Rh2Cl2I3Br (P1)

This crystal was modelled from RhClI2 (C2/m; itself a constructed crystal) by replacing 25% of the I by Br in an ordered pattern.

Structure relaxed by HSE06+D3 in the program VASP. Relaxed separately: r2SCAN+D3(BJ) (our DFT code) and rVV10 (our DFT code).

Computing times, on virtual CPUs of a shared AMD EPYC server
Method | k-points | One run
HSE06+D3 (VASP) | 2×2×2 | not given
rVV10 (our DFT code) | 5×5×4 | 2 min on 1 CPU
r2SCAN+D3(BJ) (our DFT code) | 5×5×4 | 3 min on 1 CPU
One run is the wall time to compute the 8-atom cell from scratch, at fixed geometry with those k-points, plus any analysis of its bands, orbitals and charges, which differs between methods. Semilocal runs correct the energies, forces and stresses of HSE06+D3 (VASP) for a coarse k-mesh, and a single run's time leaves them out.

Spin-orbit coupling is left out of the properties listed below, though the crystal holds I. The formation energy's elemental references include the Br2 molecule and the I2 molecule. HSE06+D3 (VASP): In tests on layered crystals, this functional mostly had a layer's own lattice within 1%, but put the layers 2 to 3% too far apart. The HSE06+D3 k-mesh is coarse, which can put its gap about 0.1 eV off.

data_Rh2Cl2I3Br
_symmetry_space_group_name_H-M 'P1'
_symmetry_Int_Tables_number 1
_cell_length_a 6.351
_cell_length_b 6.45
_cell_length_c 6.767
_cell_angle_alpha 100.26
_cell_angle_beta 96.9
_cell_angle_gamma 118.25
loop_
_atom_site_label
_atom_site_fract_x
_atom_site_fract_y
_atom_site_fract_z
Cl1 0.8065 0.8007 0.79
Cl2 0.1904 0.2004 0.1996
Rh1 0.8365 0.1585 0.9978
Rh2 0.1619 0.8408 0.9978
Br1 0.4435 0.0766 0.7875
I1 0.5618 0.9226 0.2352
I2 0.9063 0.5687 0.2228
I3 0.0931 0.4316 0.7693

Rh has 1 Br at 2.48 to 2.52, 2 Cl at 2.35 to 2.39 and 3 I at 2.60 to 2.65 Å.

At 0 K, HSE06+D3 finds no imaginary vibration at the zone centre.

Band gap (eV): HSE06+D3 gives 2.19, r2SCAN+D3(BJ) gives 1.16, rVV10 gives 0.76
Formation energy (eV/atom): r2SCAN+D3(BJ) gives −0.737, rVV10 gives −0.724
Volume per atom (Å³): HSE06+D3 gives 29.19, r2SCAN+D3(BJ) gives 28.61, rVV10 gives 29.02
Bulk modulus (GPa): rVV10 gives 23
Harmonic-mean electron mass (m_e): r2SCAN+D3(BJ) gives 1.130, rVV10 gives 0.966
Shear modulus (GPa): rVV10 gives 10

In HSE06+D3 the gap is indirect.